Relaxed structures from a DFT study of interstitial Mg in GaAlAs2 (P-4m2)

They can include metastable forms and reference structures, such as a clean host or a free molecule. Learned potentials proposed many of the starting structures, and made any amorphous part.

A periodic cell (Al12As24Ga12Mg, charge +2), relaxed in r2SCAN:
49
Lattice="-4.0142 -8.0284 -5.6691 4.0142 -8.0284 5.6691 -8.0284 4.0142 5.6691" pbc="T T T"
Al -2.013 -10.04 -2.84
Al -6.109 -6.049 -2.781
Al -2.009 -6.033 -2.718
As -2.034 -12.058 -1.459
As -6.016 -8.066 -1.433
As -2.007 -8.066 -1.407
As -5.989 -4.02 -1.441
As -2 -4.003 -1.399
Ga -0.087 -11.982 -0.006
Ga -4.021 -8.045 -0.009
Ga -0.007 -8.031 0.007
Ga -7.949 -4.109 -0.003
Ga -4.006 -4.037 0.009
Ga 0.003 -4.041 0.013
Ga -0.082 -0.092 -0.013
As -3.995 -10.057 1.384
As -0.007 -10.027 1.431
As -8.042 -6.075 1.413
As -3.997 -6.049 1.404
As -0.001 -6.039 1.418
As -4.012 -2.027 1.404
As -0.002 -2.044 1.43
As -0.057 -14.065 1.466
As -7.976 -2.025 1.469
Al -6.032 -10.048 2.694
Al 1.995 -10.059 2.834
Al -2.022 -10.047 2.825
Al -6.01 -5.96 2.761
Al -2.002 -6.029 2.824
Al -2.016 -2.033 2.821
Al -5.94 -2.024 2.892
As -6.024 -12.102 4.178
As -6.032 -7.994 4.181
As -1.983 -8.042 4.218
As 1.977 -8.041 4.214
As -2.017 -4.031 4.224
As -6.034 -0.005 4.247
As -6.037 -4.039 4.253
Ga -4.009 -4.027 5.637
Ga -0.017 -4.021 5.631
Ga -4.009 -0.022 5.632
Mg -6.022 -10.051 5.661
Ga -0.002 -8.054 5.666
Ga -3.94 -7.972 5.652
As 0.004 -6.027 7.049
As -4.052 -2.026 7.044
As -4.037 -6.009 7.086
Al -2.005 -6.11 8.424
Al -6.026 -2.022 8.485

A periodic cell (Al12As24Ga12Mg), relaxed in r2SCAN:
49
Lattice="-4.0142 -8.0284 -5.6691 4.0142 -8.0284 5.6691 -8.0284 4.0142 5.6691" pbc="T T T"
Al -5.993 -6.111 -2.926
Al -2.05 -10.223 -2.666
Al -2.047 -5.816 -2.691
As -2.014 -8.012 -1.463
As -6.07 -8.024 -1.411
As -2.09 -12.162 -1.275
As -1.979 -3.883 -1.292
Ga -7.36 -4.04 -0.055
Ga -0.011 -12.06 0.04
Ga -4.04 -8.024 -0.021
Ga -4.007 -3.989 0.032
Ga 0.038 -3.995 0.068
Mg -9.755 -4.016 1.243
As 0.007 -9.985 1.346
As 0.058 -14.131 1.379
As -4.054 -10.021 1.416
As -4.076 -6.02 1.411
As -0.046 -6.022 1.42
As -4.076 -1.987 1.431
As 0.018 -1.971 1.449
As -8.141 -6.14 1.544
As -8.122 -1.907 1.521
Al -1.993 -9.964 2.732
Al 1.978 -10.034 2.801
Al -6.077 -6.032 2.84
Al -2.059 -6.022 2.835
Al 1.958 -6.018 2.828
Al -6.071 -1.977 2.847
Al -2.04 -1.993 2.837
Al -6.037 -10.045 2.866
As -1.575 -12.044 3.823
As -2.085 -8.04 4.242
As 1.891 -8.038 4.187
As -6.009 -4.001 4.195
As -2.027 -4.012 4.239
As -5.91 -12.067 4.25
As -6.064 -8.029 4.252
As -6.033 -0.01 4.288
Ga -7.989 -3.979 5.611
Ga -4.089 -8.015 5.695
Ga -0.075 -8.038 5.655
Ga -4.03 -4.01 5.672
Ga -4.054 -0.031 5.715
Ga -0.088 -4.05 5.758
As -0.043 -6.076 7.115
As -4.019 -6.011 7.097
As -4.037 -2.03 7.122
Al -2.025 -6.049 8.541
Ga -4.082 -4.045 11.147

A periodic cell (Al12As24Ga12Mg, charge +1, atomic moments summing to 0.4 μB), relaxed in r2SCAN:
49
Lattice="-4.0142 -8.0284 -5.6691 4.0142 -8.0284 5.6691 -8.0284 4.0142 5.6691" pbc="T T T"
Al -5.986 -6.089 -2.872
Al -1.998 -10.203 -2.686
Al -1.997 -5.856 -2.688
As -5.8 -4.015 -1.607
As -6.021 -8.027 -1.395
As -2.011 -8.028 -1.446
As -2.044 -12.173 -1.317
As -1.986 -3.882 -1.322
Ga -7.737 -4.024 -0.16
Ga -4.011 -8.038 0.02
Ga -3.997 -3.998 0.059
Mg -9.976 -4.018 1.313
As 0.055 -14.094 1.412
As -4.026 -10.046 1.435
As 0.003 -10.021 1.359
As -8.063 -6.016 1.437
As -4.029 -6.026 1.425
As -0.038 -6.021 1.408
As -8.062 -2.018 1.43
As 0.027 -1.975 1.447
As -4.026 -1.994 1.452
Al -6.029 -10.03 2.839
Al -1.979 -9.982 2.773
Al -6.031 -6.009 2.835
Al -2.025 -6.026 2.846
Al -6.035 -2.015 2.845
Al -2.007 -1.991 2.859
As -6.037 -8.023 4.228
As -2.042 -8.036 4.25
As 1.837 -8.031 4.151
As -6.002 -4.013 4.232
As -2.009 -4.014 4.239
As -5.999 -12.05 4.254
As -6.025 -0.016 4.254
Ga 3.824 -8.037 5.508
Ga -8 -3.995 5.632
Ga -8.004 -8.048 5.677
Ga -4.047 -8.026 5.671
Ga -0.066 -8.031 5.699
Ga -4.007 -4.017 5.669
Ga -0.061 -4.035 5.726
Ga -7.977 0.017 5.714
Ga -4.023 -0.008 5.679
As -4.004 -6.021 7.094
As -0.008 -6.037 7.124
As -4.019 -2.018 7.096
Al -6.037 -6.02 8.449
Al -2.01 -6.048 8.524
Al -6.05 -2.005 8.457

A periodic cell (Al12As24Ga12Mg, charge +2), relaxed in r2SCAN:
49
Lattice="-4.0142 -8.0284 -5.6691 4.0142 -8.0284 5.6691 -8.0284 4.0142 5.6691" pbc="T T T"
Mg -4.013 -8.03 -2.833
Al -6.103 -5.951 -2.841
As -2.019 -12.071 -1.413
As -6.099 -8.029 -1.391
As -1.927 -8.027 -1.381
As -6.03 -3.992 -1.414
As -2.028 -3.99 -1.414
Ga -8.035 -4.005 -0.004
Ga -4.032 -4.018 0.001
Ga -4.017 -8.033 0.097
As -0.004 -13.983 1.386
As -4.014 -10.06 1.436
As -0.001 -10.042 1.449
As -7.994 -6.008 1.41
As -4.008 -6.001 1.431
As 0.003 -6.02 1.448
As 0.005 -2.077 1.383
As -8.003 -2.002 1.398
As -4.038 -2.008 1.396
Al -6.023 -10.031 2.834
Al -2.015 -10.024 2.846
Al -9.959 -6.087 2.837
Al -6.006 -6.032 2.844
Al -2.011 -6.031 2.845
Al -2.082 -2.079 2.831
Al -6.019 -2.015 2.829
Al -9.959 -1.942 2.83
As -6.002 -12.039 4.227
As -5.993 -8.036 4.239
As -2.005 -8.028 4.242
As 1.979 -8.034 4.23
As -6.002 -4.018 4.229
As -6.018 0.007 4.211
As -2.01 -4.038 4.256
Ga -8.01 -7.928 5.594
Ga -8.022 -0.105 5.595
Ga -3.997 -8.018 5.667
Ga -0.01 -8.03 5.66
Ga -7.907 -4.017 5.744
Ga -4.014 -4.031 5.668
Ga -0.012 -4.01 5.669
Ga -4.121 -0.013 5.745
As -4.014 -6.025 7.083
As -0.029 -6.023 7.063
As -4.006 -2.034 7.092
Al -6 -6.018 8.495
Al -2.018 -6.006 8.487
Al -6.001 -2.017 8.502
Ga -4.017 -4.013 11.236

A periodic cell (Al12As24Ga12Mg, charge +2), relaxed in r2SCAN:
49
Lattice="-4.0142 -8.0284 -5.6691 4.0142 -8.0284 5.6691 -8.0284 4.0142 5.6691" pbc="T T T"
Al -6.034 -6.068 -2.832
Al -2.015 -10.199 -2.676
Al -2.008 -5.867 -2.68
As -5.916 -4.013 -1.496
As -6.05 -8.028 -1.393
As -2.022 -8.032 -1.425
As -2.041 -12.157 -1.328
As -2.008 -3.905 -1.334
Ga -7.859 -4.016 -0.121
Ga -4.055 -8.028 0.02
Ga -4.018 -4.005 0.07
As 0.018 -14.064 1.437
As -4.031 -10.038 1.427
As -0.022 -10.034 1.405
As -8.064 -6.021 1.432
As -4.034 -6.029 1.434
As -0.042 -6.023 1.422
Mg -10.049 -4.022 1.366
As -8.056 -2.014 1.433
As -4.035 -1.995 1.451
As 0.002 -1.993 1.458
Al -6.04 -10.01 2.831
Al -2.02 -10 2.814
Al 1.973 -6.028 2.802
Al -6.034 -6.006 2.853
Al -2.035 -6.024 2.856
Al -6.033 -2.024 2.868
Al -2.038 -1.997 2.878
As -6.037 -12.044 4.235
As -6.049 -8.022 4.239
As 1.864 -8.031 4.196
As -2.054 -8.033 4.257
As -6.024 -4.018 4.258
As -2.021 -4.017 4.251
As -6.041 -0.012 4.257
Ga 3.822 -8.034 5.543
Ga -8.013 -8.026 5.68
Ga -4.059 -8.014 5.663
Ga -0.085 -8.029 5.708
Ga -8.013 -4.008 5.666
Ga -4.019 -4.016 5.677
Ga -0.064 -4.029 5.717
Ga -7.998 0.001 5.704
Ga -4.049 -0.026 5.677
As -4.024 -6.022 7.095
As -0.02 -6.032 7.12
As -4.035 -2.018 7.103
Al -2.029 -6.054 8.516
Al -6.042 -6.016 8.466

A periodic cell (Al12As24Ga12Mg, charge +1, atomic moments summing to 0.3 μB), relaxed in r2SCAN:
49
Lattice="-4.0142 -8.0284 -5.6691 4.0142 -8.0284 5.6691 -8.0284 4.0142 5.6691" pbc="T T T"
Al -6.04 -6.053 -2.838
As -2.025 -4.109 -1.511
As -6.055 -4.043 -1.451
As -2.037 -12.077 -1.421
As -2.037 -8.06 -1.431
As -6.03 -8.03 -1.403
Ga -4.025 -8.075 0.014
Ga -8.048 -4.056 -0.014
Ga -4.094 -4.134 -0.005
Mg -2.027 -2.047 -0.029
As -0.035 -14.046 1.404
As -4.034 -10.063 1.418
As -0.057 -10.067 1.372
As -8.055 -6.056 1.393
As -4.033 -6.087 1.426
As -0.031 -6.096 1.402
As -8.039 -2.033 1.364
As 0.023 -2.039 1.444
As -4.083 -2.029 1.452
Al -6.04 -10.055 2.819
Al -2.027 -10.062 2.822
Al -6.055 -6.063 2.816
Al -2.026 -6.042 2.827
Al -10.045 -2.131 2.754
Al -9.987 -6.059 2.884
Al -6.121 -2.051 2.876
Al -2.031 -2.035 2.945
As -6.02 -12.07 4.208
As -6.052 -8.058 4.222
As -2.047 -8.055 4.214
As 1.982 -8.001 4.171
As -6.035 -4.068 4.229
As -6.016 -0.02 4.214
As -2.02 -4.064 4.261
Ga -8.042 -8.054 5.646
Ga -4.049 -8.049 5.636
Ga -8.043 -4.058 5.638
Ga -7.975 -11.997 5.659
Ga -0.094 -7.973 5.671
Ga -4.036 -4.045 5.66
Ga -0.017 -4.022 5.682
Ga -7.978 -0.111 5.663
Ga -4.031 -0.036 5.666
As -4.031 -6.057 7.051
As -0.021 -6.015 7.097
As -4.018 -2.041 7.058
Al -6.063 -6.054 8.385
Al -6.029 -1.947 8.431
Al -2.046 -6.044 8.482

A periodic cell (Al12As24Ga12Mg), relaxed in r2SCAN:
49
Lattice="-4.0142 -8.0284 -5.6691 4.0142 -8.0284 5.6691 -8.0284 4.0142 5.6691" pbc="T T T"
Al -2.138 -9.986 -2.952
Al -6.101 -5.959 -2.884
Al -2.146 -5.968 -2.945
As -2.326 -7.982 -1.657
As -6.149 -7.974 -1.487
As -6.112 -3.973 -1.452
As -2.052 -11.908 -1.446
As -2.098 -4.046 -1.441
Mg -0.332 -8.001 -0.229
Ga -4.152 -7.973 -0.074
Ga -0.089 -3.981 -0.057
Ga -4.037 -11.962 -0.023
Ga -0.051 -11.979 -0.047
Ga -8.11 -3.961 -0.03
Ga -4.11 -3.978 -0.029
As -0.118 -13.977 1.32
As -0.1 -1.97 1.298
As -0.06 -10.066 1.435
As -4.071 -9.958 1.376
As -8.105 -5.96 1.388
As -4.076 -5.992 1.373
As -0.05 -5.919 1.403
As -8.114 -1.957 1.386
As -4.098 -1.959 1.368
Al -2.072 -1.929 2.747
Al -6.069 -9.966 2.796
Al -2.065 -9.999 2.812
Al -6.067 -5.966 2.786
Al -2.053 -5.981 2.779
Al -6.088 -1.943 2.784
Al 1.943 -10.082 2.873
Al 1.938 -5.88 2.869
As -1.945 -3.944 4.131
As -6.095 -11.975 4.197
As -6.08 -7.965 4.202
As -2.059 -7.977 4.201
As 1.919 -7.983 4.228
As -5.995 -3.948 4.158
As -6.116 0.061 4.192
Ga -3.891 -3.935 5.532
Ga -4.066 -7.995 5.614
Ga 3.944 -7.969 5.617
Ga -4.113 0.086 5.612
Ga -0.07 -7.97 5.657
Ga -6.193 -3.969 6.9
As -4.064 -5.981 7.033
As -0.077 -5.947 7.044
As -4.065 -1.908 7.046
Al -2.071 -5.954 8.468

A periodic cell (Al24As48Ga24Mg, charge +1, atomic moments summing to 0.5 μB), relaxed in r2SCAN:
97
Lattice="8.0284 0 -11.3381 4.0142 12.0426 -5.6691 8.0284 4.0142 11.3381" pbc="T T T"
Al 10.038 10.044 -14.157
As 10.038 8.026 -12.763
As 14.047 12.034 -12.795
As 10.03 12.042 -12.749
Ga 8.036 4.035 -11.351
Ga 12.014 8.001 -11.313
Ga 12.029 12.038 -11.336
As 8.049 2.007 -9.919
As 8.033 6.029 -9.916
As 12.044 6.009 -9.894
As 8.031 10.04 -9.912
As 12.066 10.023 -9.925
As 16.045 14.047 -9.929
Al 6.021 1.995 -8.491
Al 10.035 6.054 -8.512
Al 6.024 10.014 -8.507
Al 10.058 10.006 -8.549
Al 14.061 10.028 -8.495
Al 14.053 14.05 -8.496
Al 10.038 2.164 -8.389
As 10.219 12.049 -7.198
As 6.019 4.012 -7.094
As 6.028 8.016 -7.103
As 10.036 8.05 -7.089
As 14.051 8.029 -7.081
As 6.024 12.044 -7.087
As 14.097 12.042 -7.091
As 10.038 4.118 -7.011
Ga 8.272 12.036 -5.825
Ga 4.036 8.005 -5.689
Ga 8.018 8.014 -5.686
Ga 12.041 8.039 -5.677
Ga 12.131 12.043 -5.65
Ga 16.085 12.039 -5.668
Ga 7.997 4.032 -5.649
Ga 12.078 4.034 -5.635
Mg 6.056 12.04 -4.365
As 8.048 2.021 -4.259
As 4.041 10.035 -4.251
As 4.018 2.005 -4.25
As 4.012 6.022 -4.245
As 8.022 6.037 -4.23
As 12.027 6.052 -4.241
As 8.012 10.036 -4.24
As 12.041 10.039 -4.242
As 16.052 10.037 -4.248
As 16.067 14.048 -4.242
As 12.048 14.054 -4.243
Al 6.042 2.041 -2.88
Al 14.037 6.065 -2.864
Al 2.011 2.027 -2.841
Al 6.014 5.989 -2.841
Al 10.028 6.027 -2.819
Al 10.043 10.049 -2.815
Al 14.051 10.037 -2.831
Al 18.055 10.037 -2.844
Al 10.049 14.034 -2.817
Al 14.057 14.048 -2.827
Al 6.025 9.857 -2.719
As 13.892 4.018 -1.516
As 2.003 4.02 -1.424
As 6.011 4.001 -1.415
As 10.003 4.015 -1.418
As 10.037 8.038 -1.413
As 14.049 8.035 -1.412
As 10.046 12.043 -1.4
As 14.05 12.043 -1.42
As 6.03 7.919 -1.325
Ga 15.848 4.01 -0.148
Ga 3.996 4.021 -0.009
Ga 8.011 4.017 0.002
Ga 11.976 4.015 0.025
Ga 8.069 8.012 0.05
Ga 12.043 8.033 0.004
Ga 8.036 12.037 -0.004
Ga 12.059 12.041 0.014
Ga 16.054 12.045 -0.008
Ga 16.048 16.05 0.001
As 4 2.006 1.432
As 8.037 6.008 1.448
As 12.049 6.028 1.429
As 8.035 10.042 1.429
As 12.041 10.038 1.427
As 12.047 14.06 1.427
Al 10.046 6.016 2.847
Al 10.042 10.034 2.838
Al 14.05 10.022 2.823
Al 10.024 14.011 2.8
Al 6.027 6.021 2.851
As 10.032 8.029 4.249
As 6.026 4.007 4.251
As 10.039 4.013 4.251
As 10.054 12.043 4.251
Ga 8.036 4.014 5.666
Ga 8.032 8.027 5.672
Ga 12.035 8.027 5.66
As 8.031 6.019 7.096

A periodic cell (Al24As48Ga24Mg, charge +2), relaxed in r2SCAN:
97
Lattice="8.0284 0 -11.3381 4.0142 12.0426 -5.6691 8.0284 4.0142 11.3381" pbc="T T T"
As 10.043 12.024 -12.754
As 10.03 8.036 -12.746
As 14.053 12.016 -12.724
Ga 12.05 8.046 -11.347
Ga 12.038 12.042 -11.317
As 7.982 2.012 -9.862
As 8.029 6.053 -9.897
As 12.045 6.056 -9.899
As 8.043 10.044 -9.925
As 12.041 10.034 -9.915
As 16.053 14.046 -9.909
Al 10.039 6.024 -8.493
Al 10.043 10.022 -8.504
Al 14.049 10.037 -8.506
Al 14.051 14.049 -8.494
Al 10.037 2.01 -8.364
As 6.031 4.035 -7.086
As 10.038 4.044 -7.051
As 6.019 8.024 -7.074
As 10.044 8.027 -7.087
As 14.043 8.035 -7.096
As 6.021 11.995 -7.142
As 10.07 12.041 -7.106
As 14.056 12.04 -7.094
Ga 8.041 8.011 -5.676
Ga 12.05 8.023 -5.666
Ga 8.118 11.952 -5.669
Ga 12.067 12.032 -5.662
Ga 16.055 12.046 -5.677
Ga 19.979 15.974 -5.671
Ga 8.021 4.014 -5.644
Ga 12.055 4.014 -5.639
As 4.043 2.009 -4.277
As 4.031 6.012 -4.256
As 12.043 10.03 -4.251
As 16.044 10.037 -4.257
As 12.049 14.046 -4.259
As 8.033 2.006 -4.238
As 8.03 6.023 -4.243
As 12.04 6.025 -4.239
As 4.015 10.006 -4.232
As 8.031 10.001 -4.229
As 16.051 14.046 -4.249
Al 18.064 10.122 -2.901
Al 6.027 2.008 -2.838
Al 6.03 6.037 -2.835
Al 10.035 6.024 -2.829
Al 14.046 6.024 -2.84
Al 6.023 10.034 -2.825
Al 10.051 10.026 -2.83
Al 14.043 10.05 -2.842
Al 10.121 14.046 -2.769
Al 18.049 14.044 -2.839
Al 14.05 14.05 -2.837
As 2.009 4.065 -1.471
As 6.056 4.018 -1.437
As 10.033 4.017 -1.425
As 14.012 4.013 -1.439
As 6.026 8.032 -1.419
As 10.027 8.027 -1.42
As 14.015 8.035 -1.439
As 10.031 12.026 -1.412
As 14.042 12.047 -1.426
Mg 2.009 2.008 0.001
Ga 8.048 4.022 0.011
Ga 12.019 4.009 0.009
Ga 4.105 4.103 0.003
Ga 8.029 8.029 0.005
Ga 12.02 8.038 0.004
Ga 15.967 8.12 -0.002
Ga 8.04 12.036 0.026
Ga 12.043 12.036 -0.001
Ga 16.04 12.056 -0.01
As 8.031 6.024 1.423
As 12.035 6.024 1.413
As 8.027 10.028 1.428
As 12.037 10.038 1.422
As 12.029 14.052 1.41
As 4.063 2.006 1.474
Al 6.037 6.032 2.838
Al 10.032 6.025 2.834
Al 10.032 10.034 2.832
Al 14.034 10.045 2.833
Al 10.029 14.036 2.831
Al 14.048 13.965 2.769
Al 13.965 6.022 2.901
As 10.035 4.015 4.238
As 10.03 8.03 4.242
As 10.03 12.038 4.242
As 6.011 4.028 4.25
Ga 8.03 4.008 5.648
Ga 12.036 4.01 5.65
Ga 8.021 8.042 5.648
Ga 12.035 8.035 5.647
Ga 12.026 12.029 5.659
As 7.998 6.023 7.056
Al 10.032 6.022 8.368

A periodic cell (Al24As48Ga24Mg), relaxed in r2SCAN:
97
Lattice="8.0284 0 -11.3381 4.0142 12.0426 -5.6691 8.0284 4.0142 11.3381" pbc="T T T"
As 10.182 8.027 -12.833
As 10.011 12.03 -12.759
As 13.983 12.042 -12.768
Ga 8.221 8.029 -11.44
Ga 12.117 8.031 -11.329
Ga 12.006 12.036 -11.339
As 8.014 2.01 -9.917
As 8.06 6.001 -9.922
As 12.052 6.022 -9.921
As 8.062 10.05 -9.915
As 12.051 10.034 -9.914
As 16.059 14.036 -9.915
Al 10.023 2.009 -8.511
Al 10.059 6.012 -8.492
Al 10.06 10.035 -8.483
Al 14.06 10.029 -8.502
Al 14.062 14.042 -8.492
Al 6.022 5.921 -8.435
Al 6.024 10.107 -8.434
As 10.039 4.002 -7.084
As 6.01 8.008 -7.058
As 10.033 8.021 -7.086
As 14.044 8.024 -7.089
As 10.041 12.044 -7.077
As 14.054 12.034 -7.089
As 6.033 12.101 -7.053
As 6.044 3.942 -7.036
Ga 12.046 4.004 -5.661
Ga 8.021 7.999 -5.67
Ga 12.042 8.029 -5.66
Ga 12.052 12.04 -5.659
Ga 16.06 12.038 -5.676
Ga 8.054 3.983 -5.635
Ga 4.003 8.019 -5.649
Ga 8.04 12.057 -5.648
As 4.032 6.001 -4.254
As 4.015 10.042 -4.259
As 8.001 10.009 -4.289
As 16.058 10.033 -4.264
As 16.058 14.046 -4.258
As 4.014 1.997 -4.236
As 8.036 1.981 -4.224
As 8.039 6.003 -4.24
As 12.049 6.016 -4.247
As 12.043 10.036 -4.234
As 12.04 14.039 -4.229
Al 9.989 10.01 -2.884
Al 18.069 14.067 -2.862
Al 6.023 2.004 -2.824
Al 6.035 6.014 -2.832
Al 10.046 6.017 -2.829
Al 14.051 6.019 -2.832
Al 6.018 10.037 -2.843
Al 14.068 10.024 -2.837
Al 14.066 14.054 -2.834
As 9.768 12.042 -1.61
As 14.127 12.038 -1.46
As 2 4.032 -1.444
As 6.027 4.013 -1.417
As 10.034 4.012 -1.417
As 14.042 4.02 -1.413
As 6.067 8.03 -1.429
As 10.05 8.03 -1.428
As 14.048 8.022 -1.418
Mg 11.758 12.038 -0.181
Ga 4 4.035 -0.03
Ga 8.033 4.002 0.012
Ga 12.042 4.005 0.001
Ga 16.048 4.021 0.001
Ga 8.06 8.029 0.005
Ga 12.045 7.997 0.009
Ga 16.06 8.014 -0.017
Ga 7.945 12.039 -0.016
Ga 13.936 12.031 1.265
As 3.985 2.05 1.39
As 8.034 6.018 1.423
As 12.038 5.996 1.423
As 8.035 10.04 1.42
As 12.035 9.959 1.456
As 12.033 14.114 1.46
Al 5.973 2.036 2.792
Al 6.027 6.018 2.837
Al 10.036 6.018 2.837
Al 14.041 5.999 2.832
Al 10.039 10.016 2.851
Al 10.036 14.058 2.85
As 6.018 4.013 4.249
As 10.041 12.037 4.246
As 10.02 4.016 4.251
As 10.027 8.014 4.26
Ga 8.018 4.034 5.679
Ga 12.026 4.022 5.662
Ga 8.023 8.027 5.668
Ga 12.036 8.008 5.675
As 8.022 6.035 7.091
Al 10.03 6.038 8.495
Al 10.045 10.021 8.463

A periodic cell (Al12As24Ga12Mg, charge +2), relaxed in HSE06:
49
Lattice="-4.0142 -8.0284 -5.6691 4.0142 -8.0284 5.6691 -8.0284 4.0142 5.6691" pbc="T T T"
Al -2.011 -10.04 -2.84
Al -6.1 -6.048 -2.789
Al -2.01 -6.036 -2.715
As -2.039 -12.059 -1.46
As -6.021 -8.059 -1.434
As -2.006 -8.067 -1.406
As -5.989 -4.023 -1.442
As -2.006 -4.005 -1.404
Ga -0.094 -11.976 -0.01
Ga -4.023 -8.039 -0.011
Ga -0.004 -8.032 0.009
Ga -7.95 -4.106 -0.009
Ga -4.006 -4.036 0.014
Ga 0.001 -4.039 0.007
Ga -0.087 -0.1 -0.009
As -3.994 -10.053 1.382
As -0.005 -10.029 1.431
As -8.039 -6.069 1.416
As -4 -6.046 1.408
As 0 -6.035 1.414
As -4.012 -2.022 1.407
As -0.002 -2.048 1.432
As -0.047 -14.064 1.456
As -7.985 -2.022 1.46
Al -6.028 -10.052 2.691
Al 2 -10.06 2.832
Al -2.02 -10.048 2.823
Al -6.012 -5.965 2.767
Al -2 -6.027 2.822
Al -2.016 -2.03 2.826
Al -5.944 -2.023 2.887
As -6.027 -12.099 4.186
As -6.033 -8.006 4.184
As -1.986 -8.042 4.214
As 1.978 -8.043 4.215
As -6.035 -4.038 4.248
As -2.013 -4.032 4.225
As -6.029 -0.008 4.246
Ga -4.009 -4.025 5.636
Ga -0.018 -4.026 5.64
Ga -4.01 -0.026 5.642
Mg -6.024 -10.052 5.658
Ga -0.004 -8.052 5.664
Ga -3.938 -7.967 5.651
As -4.03 -6.007 7.084
As 0.003 -6.033 7.056
As -4.049 -2.028 7.05
Al -2.003 -6.108 8.433
Al -6.028 -2.023 8.485

A periodic cell (Al12As24Ga12Mg, charge +1, net moment 1 μB), relaxed in HSE06:
49
Lattice="-4.0142 -8.0284 -5.6691 4.0142 -8.0284 5.6691 -8.0284 4.0142 5.6691" pbc="T T T"
Al -5.986 -6.082 -2.871
Al -1.998 -10.196 -2.691
Al -1.998 -5.863 -2.695
As -5.807 -4.015 -1.593
As -6.024 -8.027 -1.405
As -2.01 -8.028 -1.441
As -2.045 -12.163 -1.327
As -1.986 -3.893 -1.333
Ga -7.745 -4.021 -0.156
Ga -4.019 -8.032 0.017
Ga -3.989 -3.997 0.057
Mg -9.979 -4.018 1.315
As 0.051 -14.089 1.409
As -4.023 -10.042 1.429
As 0.004 -10.026 1.365
As -8.062 -6.018 1.438
As -4.025 -6.023 1.426
As -0.03 -6.016 1.404
As -8.055 -2.016 1.439
As -4.025 -1.99 1.445
As 0.025 -1.981 1.446
Al -6.025 -10.03 2.84
Al -1.98 -9.99 2.776
Al -6.03 -6.012 2.836
Al -2.019 -6.022 2.843
Al 1.977 -6.022 2.795
Al -6.027 -2.012 2.852
Al -2.01 -1.997 2.859
As -6.04 -8.024 4.231
As -2.045 -8.035 4.243
As 1.85 -8.034 4.158
As -6.009 -4.014 4.233
As -2.005 -4.016 4.247
As -6.006 -12.052 4.252
As -6.023 -0.011 4.257
Ga 3.83 -8.038 5.514
Ga -8.002 -4 5.64
Ga -8.011 -8.044 5.673
Ga -4.047 -8.029 5.669
Ga -0.069 -8.03 5.689
Ga -4.01 -4.012 5.668
Ga -0.053 -4.04 5.73
Ga -7.983 0.019 5.707
Ga -4.022 -0.011 5.68
As -4.009 -6.021 7.089
As -0.008 -6.045 7.124
As -4.019 -2.016 7.102
Al -6.037 -6.021 8.454
Al -2.013 -6.047 8.521

A periodic cell (Al12As24Ga12Mg), relaxed in HSE06:
49
Lattice="-4.0142 -8.0284 -5.6691 4.0142 -8.0284 5.6691 -8.0284 4.0142 5.6691" pbc="T T T"
Al -2.138 -9.987 -2.955
Al -2.143 -5.965 -2.953
Al -6.103 -5.958 -2.884
As -2.339 -7.979 -1.666
As -6.153 -7.972 -1.487
As -6.118 -3.97 -1.455
As -2.049 -11.895 -1.432
As -2.098 -4.059 -1.427
Mg -0.343 -7.999 -0.236
Ga -4.158 -7.983 -0.07
Ga -0.083 -3.98 -0.053
Ga -4.041 -11.963 -0.017
Ga -0.042 -11.978 -0.044
Ga -8.113 -3.963 -0.03
Ga -4.117 -3.98 -0.027
As -0.121 -13.981 1.32
As -0.1 -1.962 1.295
As -0.051 -10.061 1.435
As -4.068 -9.962 1.388
As -8.1 -5.96 1.393
As -4.077 -5.997 1.369
As -0.046 -5.923 1.406
As -8.107 -1.955 1.383
As -4.094 -1.958 1.369
Al -2.07 -1.926 2.747
Al -6.076 -9.97 2.791
Al -2.057 -9.997 2.81
Al -6.064 -5.963 2.788
Al -2.054 -5.986 2.772
Al -6.084 -1.943 2.784
Al 1.947 -10.093 2.881
Al 1.937 -5.87 2.881
As -1.936 -3.949 4.12
As -6.093 -11.977 4.191
As -6.076 -7.966 4.196
As -2.061 -7.977 4.199
As 1.912 -7.985 4.221
As -5.991 -3.945 4.164
As -6.113 0.059 4.192
Ga -3.878 -3.933 5.529
Ga -4.066 -7.991 5.616
Ga 3.941 -7.966 5.607
Ga -4.115 0.086 5.617
Ga -0.074 -7.969 5.656
Ga -6.195 -3.967 6.898
As -4.068 -5.975 7.032
As -0.079 -5.949 7.047
As -4.077 -1.912 7.046
Al -2.074 -5.956 8.466

A periodic cell (Al12As24Ga12Mg, charge +2), relaxed in DD-RSH-CAM:
49
Lattice="-4.0142 -8.0284 -5.6691 4.0142 -8.0284 5.6691 -8.0284 4.0142 5.6691" pbc="T T T"
Al -2.013 -10.04 -2.84
Al -6.1 -6.049 -2.791
Al -2.008 -6.036 -2.718
As -2.037 -12.059 -1.466
As -6.018 -8.059 -1.44
As -2.008 -8.066 -1.412
As -5.99 -4.024 -1.449
As -2.004 -4.006 -1.409
Ga -0.094 -11.976 -0.009
Ga -4.022 -8.042 -0.009
Ga -0.005 -8.03 0.008
Ga -7.949 -4.109 -0.007
Ga -4.006 -4.035 0.012
Ga 0.001 -4.04 0.009
Ga -0.089 -0.099 -0.011
As -3.994 -10.056 1.391
As -0.004 -10.027 1.435
As -8.039 -6.073 1.425
As -4.001 -6.046 1.412
As 0 -6.037 1.422
As -4.012 -2.024 1.414
As -0.002 -2.046 1.435
As -0.045 -14.065 1.46
As -7.986 -2.021 1.46
Al -6.03 -10.053 2.694
Al 1.998 -10.06 2.833
Al -2.018 -10.048 2.823
Al -6.011 -5.967 2.769
Al -2.002 -6.028 2.822
Al -2.015 -2.03 2.825
Al -5.947 -2.023 2.886
As -6.025 -12.097 4.184
As -6.034 -8.008 4.182
As -1.984 -8.042 4.209
As 1.975 -8.043 4.208
As -6.035 -4.038 4.244
As -2.016 -4.032 4.219
As -6.033 -0.008 4.24
Ga -4.009 -4.027 5.638
Ga -0.018 -4.023 5.638
Ga -4.01 -0.024 5.639
Mg -6.024 -10.052 5.659
Ga -0.004 -8.053 5.665
Ga -3.937 -7.965 5.651
As -4.031 -6.008 7.094
As 0.003 -6.029 7.058
As -4.048 -2.026 7.053
Al -2.001 -6.106 8.435
Al -6.026 -2.023 8.485
